Relaxed point defects in Ag2In2Se3S (C2)

Each is one defect in a periodic cell, named by the atoms that it adds and removes. Nearby atoms may have rearranged, and its site needn't be the most stable one. Unless it was free, the lattice is the bulk crystal's, which may come from another functional.

Mg in place of one Ag atom (Ag11In12MgS6Se18, charge +1), relaxed in r2SCAN+rVV10:
48
Lattice="-6.5161 -9.1972 0.0304 6.5161 -9.1972 -0.0304 -5.4501 0 10.6156" pbc="T T T"
Se -0.014 -13.824 0.015
Ag -1.989 -12.34 0.992
Ag 4.54 -9.244 0.962
Ag -1.997 -6.215 0.984
Se 2.503 -10.86 1.22
Se -4.019 -7.825 1.266
Se 2.499 -4.75 1.257
In 0.615 -9.239 1.947
In 0.605 -3.116 1.941
In 0.647 -15.38 1.969
S -1.374 -10.573 2.641
S -1.357 -4.466 2.65
S -1.336 -16.769 2.756
In -3.322 -9.208 3.341
In -3.349 -3.122 3.276
In -3.387 -15.381 3.35
Se -5.308 -10.785 4.035
Se 1.28 -7.835 4.026
Se -5.226 -4.73 4.05
Ag -0.738 -12.322 4.3
Ag -0.731 -6.211 4.323
Mg -7.289 -9.205 4.54
Se -2.733 -13.785 5.279
Se -2.717 -7.677 5.328
Se -2.708 -1.546 5.278
Ag -4.735 -12.313 6.245
Ag 1.799 -9.264 6.267
Ag -4.691 -6.181 6.261
Se -0.222 -10.878 6.541
Se -0.219 -4.748 6.546
Se -6.734 -7.793 6.627
In -2.148 -15.331 7.266
In -2.09 -9.252 7.295
In -2.08 -3.121 7.289
S -4.093 -16.707 7.949
S -4.079 -10.608 7.948
S -4.086 -4.436 7.94
In -6.082 -15.374 8.646
In -6.08 -3.106 8.631
In -6.047 -9.293 8.685
Se -1.436 -7.807 9.349
Se -7.964 -10.877 9.374
Se -7.938 -4.76 9.359
Ag -3.466 -12.365 9.627
Ag -9.991 -9.263 9.632
Ag -3.454 -6.185 9.606
Se -5.443 -7.666 10.595
Se -5.456 -1.54 10.604
